Mg2Au4SeS7 (P1)

This crystal was derived from MgAu2O4 (I41/a; itself a constructed crystal) by replacing O by Se, then replacing 87.5% of the Se by S in an ordered pattern.

Structure relaxed by HSE06 in a DFT program. Relaxed separately: r2SCAN and the machine-learned potential PET-OMat-S.

Computing times, on virtual CPUs of a shared AMD EPYC server
Method | k-points | One run
HSE06 | 3×3×3 | 2 min on 2 CPUs
r2SCAN | 5×5×5 | 3.2 min on 2 CPUs
PBEsol0 | 3×3×3 | 2.8 min on 2 CPUs
PET-OMat-S | n/a | under 1 s on 1 CPU
One run is the wall time to compute the 14-atom cell from scratch, at fixed geometry with those k-points, plus any analysis of its bands, orbitals and charges, which differs between methods. Semilocal runs correct the energies, forces and stresses of HSE06 and PBEsol0 for a coarse k-mesh, and a single run's time leaves them out.

The formation energy's elemental references include the S8 molecule. The HSE06 k-mesh is coarse, which can put its gap about 0.05 eV off.

The crystal is triclinic (P1). Its primitive cell in POSCAR format:
Mg2Au4SeS7
1.0
-3.321 3.3856 6.0762
3.3577 -3.3048 6.0517
3.3814 3.3651 -6.0315
S Se Mg Au
7 1 2 4
Direct
0.7594 0.6181 0.4691
0.9928 0.634 0.0339
0.3816 0.3995 0.3669
0.3713 0.8502 0.1341
0.1463 0.2908 0.5278
0.5986 0.9573 0.9678
0.032 0.0196 0.642
0.7163 0.2316 0.8516
0.7702 0.2719 0.4985
0.9859 0.97 0.0033
0.8771 0.6335 0.257
0.3762 0.6256 0.2514
0.3738 0.624 0.7486
0.3685 0.1238 0.7479

At 0 K, HSE06 finds no imaginary vibration at the zone centre.

Property | Method and value
Band gap (eV) | HSE06 gives 1.35, r2SCAN gives 0.83
Formation energy (eV/atom) | HSE06 gives −0.408, r2SCAN gives −0.507, PET-OMat-S gives −0.382
Volume per atom (Å³) | HSE06 gives 19.70, r2SCAN gives 19.85, PET-OMat-S gives 20.18
Bulk modulus (GPa) | PET-OMat-S gives 57
Harmonic-mean electron mass (m_e) | r2SCAN gives 1.329

In HSE06 the gap is indirect. The hybrid PBEsol0 in a DFT program disagrees on the band gap, giving 2.05 eV. PBEsol in a DFT program disagrees on the harmonic-mean electron mass, giving 0.905 m_e.